Relaxed structures from a DFT study of interstitial H near the interface of amorphous Al2O3 on amorphous InGaZn4O7

They can include metastable forms and reference structures, such as a clean host or a free molecule. Learned potentials proposed many of the starting structures, and made any amorphous part.

A periodic cell (Al52Ga11HIn11O155Zn44, charge -1), relaxed in r2SCAN:
274
Lattice="11 0 0 0 11 0 0 0 25.5228" pbc="T T T"
Al 3.613 1.338 0.005
Zn 3.516 4.348 0.052
Zn 0.553 1.323 0.235
O 5.473 3.857 0.158
O 8.561 7.729 0.163
Al 10.674 4.543 0.336
Zn 5.079 8.613 0.413
Ga 6.63 0.473 0.525
Zn 2.2 6.995 0.457
Zn 10.499 7.864 0.488
O 7.008 9.706 0.583
In 7.557 5.782 0.704
O 3.196 8.854 0.796
Zn 8.602 2.278 1.445
O 2.978 5.57 1.422
O 5.996 7.177 1.425
O 3.919 1.856 1.661
O 10.405 1.516 1.814
O 6.851 1.345 2.12
O 7.718 3.949 2.055
O 10.85 4.427 2.115
O 0.881 7.567 2.077
In 7.746 8.421 2.145
In 5.664 3.165 2.296
Zn 4.456 6.475 2.393
O 8.661 6.543 2.523
Zn 1.348 5.631 2.605
Zn 2.367 8.884 2.675
Zn 10.723 10.87 2.818
Ga 3.052 0.938 3.047
O 9.551 9.315 2.978
O 1.677 10.672 2.979
Zn 0.323 2.739 3.174
O 4.86 4.843 3.341
Zn 10.525 7.66 3.547
In 8.928 4.779 3.635
O 3.81 7.884 3.614
O 6.972 9.563 3.679
Zn 6.351 0.578 3.846
O 2.157 2.412 3.789
O 4.425 10.944 3.767
O 5.44 2.448 4.428
Zn 5.239 8.981 4.444
O 1.936 5.452 4.463
Ga 8.679 9.994 4.642
O 10.176 3.324 4.697
In 3.404 3.825 4.721
O 10.312 0.142 4.801
Zn 5.746 5.766 4.83
O 0.984 8.396 4.814
O 9.939 6.331 5.01
Zn 2.631 7.259 5.081
Zn 1.072 10.348 5.245
O 7.56 5.001 5.269
O 7.696 0.435 5.359
Zn 4.387 0.658 5.625
O 6.387 7.401 5.561
In 0.347 4.806 5.776
Zn 9.458 1.604 5.882
Ga 8.164 6.853 5.91
O 8.943 8.665 5.904
O 2.537 0.318 6.122
O 4.684 4.672 6.101
In 6.479 3.259 6.184
O 5.038 9.803 6.216
O 1.907 3.586 6.648
In 10.834 8.004 6.584
O 3.337 7.726 6.811
Zn 6.665 10.801 6.912
Zn 1.537 1.671 6.952
O 5.473 1.476 7.08
O 8.236 2.482 7.149
Zn 5.417 8.146 7.218
Zn 3.004 9.658 7.302
O 0.612 6.213 7.428
O 0.898 9.574 7.395
O 10.754 1.494 7.587
O 8.694 6.799 7.745
Zn 4.707 5.136 7.965
O 6.26 4.033 8.248
Zn 2.391 6.827 8.192
O 6.789 9.6 8.423
Zn 9.727 2.891 8.509
Ga 2.006 3.844 8.504
Zn 4.261 1.217 8.559
O 5.601 6.77 8.554
Zn 0.105 10.845 8.607
Zn 7.017 2.321 8.762
Zn 7.311 5.617 8.838
Zn 10.242 5.729 8.862
O 3.903 10.332 8.933
O 2.625 2.163 8.967
O 3.14 5.141 9.133
In 8.399 8.476 9.095
O 0.42 4.023 9.391
O 8.815 4.476 9.377
O 9.566 10.125 9.686
O 2.384 7.77 9.824
O 5.712 1.396 9.948
Zn 5.73 10.23 10.044
O 8.595 2.041 10.084
O 10.409 7.155 10.201
O 1.18 10.979 10.27
O 7.538 7.102 10.441
Zn 5.554 7.317 10.394
In 2.869 9.644 10.663
Ga 8.582 0.351 10.778
In 2.15 1.721 10.99
Ga 1.058 7.3 10.953
Ga 8.454 3.691 11.095
Zn 3.536 5.135 11.098
Zn 0.395 4.404 11.316
O 4.769 8.866 11.256
O 7.194 10.362 11.347
Ga 5.465 2.461 11.394
O 6.639 3.901 11.385
Zn 10.812 9.984 11.39
O 3.788 3.246 11.677
Zn 8.994 6.947 11.713
O 3.45 0.339 11.867
O 9.625 4.963 11.87
O 1.712 5.801 11.961
O 4.94 6.152 11.959
O 1.183 8.78 12.046
O 9.756 0.38 12.203
O 0.717 2.683 12.171
O 9.399 8.596 12.707
Zn 6.49 5.322 12.754
O 8.482 2.677 12.935
Zn 4.749 7.872 12.958
Zn 7.767 9.596 13.011
O 5.667 1.588 13.132
Ga 10.181 1.944 13.098
Al 4.114 0.591 13.449
O 7.995 6.207 13.658
Zn 0.022 8.563 13.703
Zn 4.231 3.399 13.807
Zn 9.642 5.25 13.819
Al 2.01 6.118 13.754
O 3.035 7.544 13.901
Ga 7.092 2.425 14.112
O 6.315 8.33 14.106
Zn 1.536 2.721 14.156
O 3.218 1.781 14.302
O 6.112 4.064 14.318
O 2.656 4.535 14.255
O 0.358 6.664 14.336
O 0.193 1.268 14.426
O 10.598 3.776 14.428
O 4.204 10.032 14.363
O 7.223 10.616 14.623
O 1.232 9.644 14.834
Al 2.848 8.952 14.936
Al 7.539 7.322 14.972
Al 5.778 9.768 15.245
Al 0.374 0.02 15.564
O 7.785 1.886 15.776
O 8.947 7.88 15.879
Al 8.13 0.178 15.986
Al 5.879 4.769 16.032
O 9.731 10.448 15.986
Al 10.77 3.797 16.143
Al 2.94 4.468 16.111
O 4.325 5.693 16.06
Al 0.316 6.672 16.148
O 4.569 3.302 16.238
O 6.783 6.374 16.233
O 1.508 3.286 16.314
O 1.898 5.983 16.363
O 5.321 0.177 16.561
O 10.114 5.451 16.61
O 3.142 8.443 16.601
O 6.251 8.883 16.706
O 7.404 4.167 16.945
Al 9.72 8.97 16.969
O 0.946 0.56 17.056
Al 4.839 1.79 17.099
O 0.326 8.202 17.085
O 9.859 2.872 17.256
Al 3.458 6.653 17.307
Al 7.963 2.555 17.508
Al 8.53 5.4 17.525
Al 1.635 2.017 17.578
O 7.721 10.962 17.725
Al 6.38 7.444 17.79
Al 1.888 8.685 17.89
O 3.307 1.552 17.98
Al 6.053 10.233 17.983
H 4.036 4.172 18.079
O 3.142 4.53 18.1
O 6.175 2.342 18.203
O 4.974 6.528 18.417
O 7.748 6.604 18.578
O 2.452 7.225 18.653
O 9.493 9.43 18.675
O 2.226 10.074 18.861
O 1.082 2.906 19.004
O 8.76 1.887 19.077
Al 10.171 3.068 19.112
O 9.137 4.573 19.078
O 5.956 8.8 19.085
Al 8.928 0.125 19.233
Al 3.352 0.363 19.296
O 5.111 0.136 19.361
Al 5.814 3.041 19.758
Al 2.475 4.091 19.79
O 6.441 4.671 20.042
O 1.084 5.334 20.04
Al 8.166 5.627 20.15
Al 5.175 5.911 20.067
O 0.737 8.434 20.118
Al 10.006 8.494 20.063
O 4.007 3.022 20.179
O 10.676 0.277 20.267
Al 2.005 6.971 20.338
Al 1.176 10.169 20.45
O 9.363 6.969 20.461
O 3.562 5.523 20.64
Al 5.032 8.607 20.579
O 7.777 10.766 20.562
O 2.464 0.411 20.828
Al 6.138 0.285 20.907
O 10.444 3.067 20.95
O 3.309 8.303 20.988
O 6.018 2.027 21.181
O 5.851 7.118 21.18
Al 0.435 4.451 21.406
O 9.532 9.168 21.64
Al 10.723 1.462 21.663
O 5.309 9.929 21.677
Al 4.403 2.549 21.894
O 2.088 3.81 21.89
O 8.341 5.546 22.009
O 1.817 6.639 22.135
Al 9.032 7.292 22.189
Al 8.428 10.46 22.241
O 0.947 10.06 22.381
O 9.231 1.118 22.53
Al 3.268 5.309 22.501
Al 2.353 0.302 22.622
O 4.007 1.088 22.775
O 4.703 4.048 22.81
Al 2.977 8.037 22.768
O 1.078 1.633 22.877
O 6.845 0.279 22.987
O 10.722 4.84 22.969
O 7.628 7.937 22.992
O 4.212 6.782 23.148
Al 5.979 7.187 23.091
O 10.44 7.482 23.272
O 7.519 3.357 23.391
Al 8.892 4.591 23.359
Al 10.627 9.287 23.41
Al 5.075 10.498 23.41
O 3.264 9.798 23.482
Al 7.888 1.64 23.56
Al 1.623 3.243 23.72
Al 0.816 6.342 23.679
O 8.974 9.925 23.902
Al 6.016 4.199 24.026
O 2.243 5.028 24.024
O 5.747 8.821 24.111
O 6.557 5.849 24.193
O 1.955 7.818 24.247
Al 7.705 8.864 24.57
O 3.029 2.715 24.675
Al 2.119 9.541 25.019
O 5.042 0.374 25.081
O 0.393 3.136 25.066
O 9.055 4.703 25.13
O 0.303 9.488 25.107
O 7.993 1.455 25.279
O 2.159 0.323 25.376
O 0.335 6.113 25.424

A periodic cell (Al52Ga11HIn11O155Zn44, charge -1), relaxed in r2SCAN:
274
Lattice="11 0 0 0 11 0 0 0 25.5228" pbc="T T T"
Al 3.605 1.356 0.038
O 5.5 3.893 0.147
Zn 3.552 4.397 0.068
O 8.554 7.756 0.156
Zn 0.539 1.328 0.254
Al 10.657 4.573 0.356
Zn 2.195 6.998 0.438
Zn 5.07 8.633 0.381
Ga 6.615 0.491 0.518
Zn 10.492 7.899 0.485
O 6.987 9.721 0.571
In 7.533 5.792 0.68
O 3.19 8.861 0.79
Zn 8.597 2.277 1.44
O 2.975 5.602 1.442
O 5.978 7.199 1.403
O 3.948 1.857 1.691
O 10.394 1.525 1.833
O 7.726 3.952 2.048
O 6.853 1.349 2.117
O 10.841 4.457 2.134
O 0.873 7.595 2.078
In 7.733 8.431 2.134
In 5.676 3.182 2.299
Zn 4.457 6.502 2.403
O 8.626 6.547 2.51
Zn 1.347 5.662 2.618
Zn 2.371 8.893 2.671
Zn 10.721 10.879 2.832
O 9.544 9.323 2.975
O 1.677 10.675 3.013
Ga 3.051 0.948 3.064
Zn 0.318 2.758 3.18
O 4.861 4.862 3.343
In 8.924 4.795 3.63
Zn 10.528 7.681 3.558
O 3.801 7.898 3.635
O 6.963 9.569 3.673
O 2.153 2.424 3.799
O 4.42 10.958 3.797
Zn 6.341 0.597 3.851
O 5.456 2.47 4.426
O 1.933 5.463 4.477
Zn 5.242 8.987 4.456
Ga 8.668 9.995 4.639
O 10.169 3.335 4.704
In 3.406 3.839 4.724
O 10.304 0.141 4.81
Zn 5.741 5.774 4.838
O 0.974 8.394 4.84
O 9.939 6.34 5.01
Zn 2.628 7.27 5.108
Zn 1.066 10.342 5.249
O 7.561 5.017 5.274
O 7.686 0.434 5.359
O 6.376 7.408 5.573
Zn 4.367 0.637 5.656
In 0.344 4.811 5.786
Zn 9.448 1.607 5.878
Ga 8.156 6.862 5.913
O 8.934 8.669 5.902
O 4.678 4.683 6.115
O 2.518 0.301 6.157
In 6.474 3.27 6.186
O 5.033 9.796 6.236
In 10.816 7.985 6.604
O 1.899 3.59 6.663
O 3.313 7.722 6.854
Zn 6.661 10.802 6.914
Zn 1.527 1.678 6.96
O 5.462 1.477 7.088
O 8.222 2.479 7.142
Zn 5.385 8.137 7.226
Zn 2.966 9.649 7.347
O 0.878 9.544 7.433
O 0.612 6.2 7.459
O 10.741 1.491 7.588
O 8.714 6.819 7.748
Zn 4.7 5.133 7.992
O 6.259 4.034 8.254
Zn 2.378 6.827 8.254
O 6.779 9.633 8.447
Zn 9.714 2.892 8.496
Ga 2.004 3.849 8.52
Zn 4.247 1.197 8.56
O 5.611 6.773 8.565
Zn 0.077 10.842 8.606
Zn 6.992 2.307 8.756
Zn 7.319 5.624 8.832
Zn 10.273 5.722 8.92
O 2.626 2.16 8.967
O 3.893 10.32 8.967
In 8.383 8.492 9.078
O 3.147 5.122 9.176
O 0.431 3.988 9.437
O 8.818 4.481 9.357
O 9.546 10.126 9.706
O 2.452 7.707 9.923
O 5.678 1.398 9.964
O 8.576 2.035 10.054
Zn 5.742 10.242 10.069
O 1.19 10.957 10.243
O 10.488 7.113 10.277
O 7.553 7.122 10.442
Zn 5.552 7.33 10.403
In 2.871 9.633 10.702
Ga 8.603 0.377 10.824
In 2.11 1.709 10.965
Ga 8.454 3.666 11.072
Ga 1.126 7.247 11.072
Zn 3.498 5.132 11.178
O 4.792 8.888 11.299
Ga 5.449 2.468 11.401
O 6.641 3.885 11.39
Zn 0.435 4.391 11.363
Zn 10.813 9.969 11.372
O 7.17 10.461 11.406
O 3.781 3.224 11.747
Zn 9.023 6.95 11.702
O 9.629 4.909 11.845
O 4.965 6.144 11.947
O 3.353 0.358 11.974
O 1.726 5.745 12.083
O 1.209 8.805 12.059
O 9.846 0.438 12.177
O 0.799 2.685 12.246
Zn 6.527 5.338 12.732
O 9.393 8.644 12.663
O 8.47 2.603 12.895
Zn 4.716 7.826 12.976
Zn 7.74 9.569 12.999
O 5.574 1.656 13.212
Ga 10.22 1.985 13.153
Al 4.136 0.486 13.495
O 8.033 6.209 13.618
Zn 0.017 8.578 13.664
Zn 4.343 3.426 13.818
Zn 9.681 5.244 13.768
O 3 7.46 13.89
Al 1.962 6.02 13.999
Ga 7.128 2.444 14.12
O 6.357 8.26 14.116
Zn 1.643 2.615 14.204
O 2.702 4.353 14.247
O 0.193 6.66 14.207
O 6.201 4.097 14.327
O 4.231 9.876 14.305
O 0.294 1.203 14.402
O 10.516 3.691 14.409
O 7.169 10.617 14.599
O 3.316 1.429 14.734
Al 2.844 8.845 14.94
O 1.237 9.582 14.867
Al 7.603 7.27 14.969
Al 5.792 9.667 15.216
Al 0.343 10.954 15.557
O 7.835 1.885 15.759
O 9.072 7.788 15.851
O 9.671 10.393 15.92
Al 8.093 0.168 15.959
O 4.343 5.695 16.004
O 1.76 5.949 15.955
Al 0.136 6.72 16.03
O 4.557 3.244 16.109
Al 10.764 3.815 16.113
Al 2.964 4.42 16.144
Al 5.869 4.73 16.052
Al 4.179 1.535 16.333
O 1.481 3.217 16.267
O 6.871 6.335 16.266
O 5.212 0.094 16.486
O 10.056 5.426 16.585
O 3.172 8.362 16.597
O 6.378 8.885 16.699
O 7.361 4.12 16.988
Al 9.727 8.957 16.965
O 0.769 0.483 17.108
O 0.327 8.184 17.08
O 9.892 2.874 17.247
Al 3.502 6.492 17.405
Al 8.025 2.537 17.509
Al 8.453 5.418 17.493
Al 1.462 1.966 17.552
O 7.664 0.035 17.706
O 3.167 1.485 17.794
Al 6.391 7.467 17.809
O 3.043 4.736 17.918
Al 1.916 8.643 17.857
Al 6.013 10.249 17.932
O 6.29 2.389 18.345
O 5.013 6.54 18.429
H 5.932 1.491 18.51
O 7.753 6.641 18.596
O 2.417 7.181 18.638
O 9.44 9.433 18.653
O 2.283 10.043 18.827
O 1.069 2.943 18.947
O 5.846 8.857 19.049
O 8.833 1.878 19.07
Al 10.179 3.107 19.117
O 9.112 4.578 19.06
Al 8.929 0.131 19.234
Al 3.341 0.418 19.211
O 5.135 0.269 19.277
Al 2.483 4.189 19.467
Al 5.695 3.186 19.801
Al 10 8.514 20.05
O 3.891 3.087 20.071
O 6.43 4.751 20.087
O 1.117 5.287 20.074
Al 5.168 5.983 20.096
O 0.729 8.434 20.088
Al 8.186 5.642 20.15
O 10.679 0.248 20.253
Al 2.008 6.957 20.344
Al 1.203 10.156 20.407
O 9.366 6.99 20.458
O 7.734 10.815 20.543
O 3.555 5.581 20.638
Al 4.974 8.677 20.578
O 2.454 0.451 20.767
Al 6.111 0.396 20.932
O 10.502 3.047 20.945
O 3.26 8.343 20.989
O 5.845 2.116 21.184
O 5.826 7.218 21.184
Al 0.567 4.357 21.44
O 9.507 9.191 21.621
O 5.22 10.04 21.627
Al 10.72 1.435 21.658
Al 4.143 2.655 21.863
O 2.199 3.732 22.039
O 8.368 5.56 22.013
O 1.808 6.637 22.143
Al 9.025 7.306 22.184
Al 8.398 10.482 22.216
O 0.945 10.06 22.338
O 9.206 1.133 22.501
Al 3.273 5.345 22.527
Al 2.321 0.321 22.583
O 3.916 1.157 22.782
O 4.689 4.101 22.796
Al 2.943 8.071 22.77
O 6.808 0.335 22.932
O 1.04 1.621 22.91
O 10.775 4.808 22.965
O 7.622 7.955 22.99
Al 5.96 7.236 23.088
O 4.194 6.837 23.151
Al 8.933 4.588 23.342
O 10.433 7.499 23.26
O 7.532 3.383 23.372
Al 10.613 9.31 23.387
Al 5.027 10.564 23.39
Al 7.875 1.665 23.543
O 3.233 9.84 23.483
Al 0.806 6.356 23.682
Al 1.622 3.263 23.794
O 8.951 9.956 23.879
Al 6.017 4.223 23.989
O 2.251 5.083 24.078
O 5.732 8.882 24.072
O 6.528 5.884 24.177
O 1.926 7.854 24.246
Al 7.698 8.889 24.561
O 3.017 2.75 24.751
Al 2.104 9.572 25.029
O 5.031 0.415 25.064
O 0.375 3.152 25.11
O 9.054 4.729 25.114
O 0.282 9.533 25.085
O 7.978 1.465 25.261
O 0.313 6.142 25.429
O 2.156 0.336 25.456

A periodic cell (Al52Ga11HIn11O155Zn44, charge +1), relaxed in r2SCAN:
274
Lattice="11 0 0 0 11 0 0 0 25.5228" pbc="T T T"
O 2.178 0.334 0.023
Al 3.619 1.366 0.06
Zn 3.572 4.411 0.055
Zn 0.552 1.335 0.225
O 5.526 3.914 0.169
O 8.566 7.768 0.168
Al 10.676 4.589 0.363
Zn 2.241 6.984 0.394
Zn 10.518 7.92 0.442
Zn 5.093 8.649 0.37
Ga 6.64 0.509 0.516
O 7.001 9.738 0.574
In 7.558 5.824 0.662
O 3.213 8.854 0.795
Zn 8.618 2.304 1.419
O 2.993 5.613 1.449
O 6.01 7.21 1.421
O 3.967 1.879 1.717
O 10.421 1.561 1.847
O 6.878 1.369 2.123
O 7.769 3.986 2.064
O 0.881 7.615 2.093
In 7.751 8.46 2.12
O 10.854 4.481 2.153
In 5.713 3.205 2.276
Zn 4.468 6.531 2.387
Zn 1.359 5.707 2.595
O 8.692 6.604 2.563
Zn 2.377 8.903 2.641
Zn 10.723 10.901 2.81
O 9.548 9.364 2.962
Ga 3.06 0.96 3.064
O 1.681 10.683 3.062
Zn 0.337 2.782 3.176
O 4.881 4.887 3.325
Zn 10.493 7.686 3.532
In 8.951 4.824 3.641
O 3.805 7.913 3.637
O 6.959 9.588 3.657
O 2.166 2.434 3.821
O 4.409 10.99 3.842
Zn 6.318 0.629 3.857
O 5.496 2.523 4.39
O 1.962 5.466 4.458
Zn 5.277 8.96 4.453
Ga 8.656 10.014 4.611
O 10.207 3.37 4.718
In 3.446 3.848 4.664
O 10.297 0.163 4.805
Zn 5.749 5.759 4.834
O 0.941 8.38 4.856
O 9.969 6.313 5.044
Zn 2.623 7.302 5.093
Zn 1.052 10.328 5.19
O 7.575 5.023 5.28
O 7.679 0.441 5.359
O 6.36 7.389 5.58
Zn 4.308 0.521 5.719
In 0.39 4.825 5.756
O 8.928 8.645 5.819
Zn 9.438 1.578 5.91
Ga 8.138 6.865 5.919
O 4.654 4.673 6.102
O 2.453 0.234 6.21
In 6.461 3.251 6.181
O 5.082 9.761 6.223
In 10.77 7.946 6.6
O 1.846 3.575 6.669
O 3.272 7.728 6.857
Zn 6.667 10.798 6.916
Zn 1.52 1.655 7.002
O 5.417 1.463 7.055
O 8.208 2.473 7.14
Zn 5.353 8.143 7.244
O 0.597 6.158 7.445
Zn 2.825 9.599 7.443
O 0.789 9.473 7.504
O 10.72 1.484 7.599
O 8.751 6.88 7.742
Zn 4.691 5.128 7.983
O 6.254 4.039 8.222
Zn 2.357 6.804 8.253
Zn 9.702 2.871 8.527
Ga 1.985 3.839 8.522
O 6.785 9.637 8.453
Zn 4.24 1.179 8.566
O 5.604 6.767 8.552
Zn 0.05 10.839 8.635
Zn 6.985 2.332 8.775
Zn 7.309 5.628 8.85
O 2.599 2.141 8.932
Zn 10.258 5.719 8.943
O 3.864 10.305 8.959
In 8.374 8.503 9.14
O 3.132 5.114 9.151
O 8.801 4.475 9.337
O 0.408 3.989 9.423
O 9.526 10.14 9.716
O 2.417 7.714 9.898
O 5.669 1.399 9.951
O 8.557 2.037 10.054
Zn 5.728 10.235 10.075
O 1.186 10.965 10.245
O 10.457 7.132 10.26
O 7.539 7.093 10.432
Zn 5.531 7.313 10.4
In 2.858 9.624 10.724
Ga 8.581 0.386 10.844
In 2.122 1.707 10.969
Ga 8.435 3.665 11.085
Ga 1.099 7.258 11.062
Zn 3.479 5.12 11.197
O 4.781 8.875 11.283
Ga 5.428 2.473 11.397
O 6.617 3.896 11.357
Zn 0.42 4.385 11.367
Zn 10.803 9.991 11.401
O 7.16 10.439 11.398
O 3.742 3.203 11.678
Zn 9.002 6.947 11.727
O 9.617 4.912 11.827
O 4.952 6.141 11.934
O 3.37 0.349 11.96
O 1.708 5.747 12.045
O 1.201 8.81 12.047
O 9.831 0.457 12.179
O 0.79 2.683 12.22
O 9.392 8.664 12.631
Zn 6.505 5.332 12.738
O 8.458 2.612 12.871
Zn 4.718 7.823 12.985
Zn 7.734 9.57 13.013
O 5.565 1.675 13.195
Ga 10.218 2.002 13.162
Al 4.142 0.474 13.49
O 8.03 6.22 13.591
Zn 0.002 8.579 13.667
Zn 9.669 5.235 13.767
Zn 4.349 3.385 13.887
O 2.989 7.455 13.866
Al 1.948 6.015 13.987
Ga 7.132 2.452 14.12
O 6.365 8.263 14.109
Zn 1.648 2.609 14.206
O 2.707 4.348 14.213
O 0.172 6.656 14.165
O 6.211 4.104 14.323
O 4.232 9.864 14.296
O 0.315 1.188 14.373
O 10.498 3.671 14.394
O 7.16 10.631 14.589
O 3.331 1.43 14.723
Al 2.84 8.831 14.935
O 1.234 9.572 14.853
Al 7.612 7.271 14.965
Al 5.793 9.669 15.221
Al 0.346 10.951 15.545
O 7.844 1.891 15.745
O 9.105 7.784 15.821
O 1.722 5.929 15.905
O 9.672 10.39 15.904
Al 8.096 0.173 15.951
O 4.338 5.701 15.995
Al 0.104 6.727 16.001
O 4.556 3.247 16.09
Al 10.76 3.81 16.103
Al 2.946 4.442 16.131
Al 5.874 4.741 16.057
O 1.481 3.216 16.249
Al 4.184 1.535 16.336
O 6.875 6.34 16.255
O 5.212 0.087 16.481
O 10.042 5.417 16.556
O 3.175 8.347 16.588
O 6.416 8.893 16.695
O 7.362 4.12 16.991
Al 9.736 8.959 16.96
O 0.776 0.483 17.092
O 0.332 8.176 17.072
O 9.894 2.87 17.244
Al 3.536 6.5 17.42
Al 1.463 1.967 17.542
Al 8.025 2.53 17.512
Al 8.466 5.406 17.499
O 7.673 0.062 17.7
O 3.171 1.493 17.791
Al 6.414 7.475 17.811
O 3.04 4.751 17.903
Al 1.919 8.636 17.854
Al 6.028 10.257 17.931
O 6.287 2.397 18.344
O 5.043 6.533 18.429
H 5.923 1.502 18.514
O 7.778 6.646 18.588
O 2.443 7.187 18.644
O 9.445 9.44 18.648
O 2.29 10.045 18.818
O 1.076 2.951 18.936
O 5.852 8.861 19.043
O 8.837 1.889 19.081
Al 10.188 3.11 19.119
O 9.132 4.585 19.062
Al 8.942 0.142 19.235
Al 3.348 0.419 19.201
O 5.143 0.274 19.271
Al 2.487 4.189 19.448
Al 5.709 3.201 19.804
Al 10.009 8.523 20.048
O 3.902 3.112 20.073
O 6.452 4.763 20.099
O 1.141 5.289 20.082
Al 5.189 5.995 20.107
O 0.739 8.436 20.084
Al 8.204 5.649 20.152
O 10.69 0.252 20.254
Al 2.027 6.962 20.348
Al 1.217 10.158 20.398
O 9.372 7.002 20.465
O 7.744 10.822 20.546
Al 4.985 8.694 20.58
O 3.576 5.604 20.653
O 2.466 0.462 20.76
Al 6.117 0.409 20.917
O 10.525 3.051 20.95
O 3.27 8.363 20.996
O 5.851 2.126 21.186
O 5.839 7.237 21.193
Al 0.59 4.359 21.445
O 9.525 9.2 21.631
O 5.231 10.06 21.632
Al 10.736 1.438 21.66
Al 4.152 2.673 21.864
O 8.389 5.566 22.025
O 2.219 3.738 22.062
O 1.821 6.648 22.152
Al 9.038 7.314 22.189
Al 8.408 10.493 22.216
O 0.968 10.063 22.335
O 9.222 1.141 22.506
Al 3.291 5.362 22.531
Al 2.339 0.33 22.569
O 3.925 1.175 22.793
O 4.703 4.112 22.817
Al 2.953 8.091 22.77
O 1.052 1.619 22.934
O 6.822 0.347 22.952
O 10.802 4.809 22.981
O 7.637 7.958 23.001
Al 5.97 7.253 23.088
O 4.205 6.859 23.169
Al 8.959 4.592 23.345
O 10.44 7.509 23.281
O 7.553 3.396 23.392
Al 10.625 9.326 23.373
Al 5.043 10.594 23.389
Al 7.893 1.675 23.544
O 3.245 9.865 23.504
Al 0.816 6.365 23.679
Al 1.635 3.271 23.801
O 8.966 9.968 23.885
Al 6.038 4.236 23.994
O 2.273 5.101 24.097
O 5.751 8.902 24.077
O 6.533 5.902 24.198
O 1.931 7.877 24.248
Al 7.709 8.905 24.554
O 3.017 2.755 24.781
Al 2.122 9.589 25.035
O 5.048 0.436 25.083
O 0.386 3.163 25.127
O 9.072 4.745 25.129
O 0.296 9.565 25.086
O 8.009 1.48 25.269
O 0.337 6.156 25.443
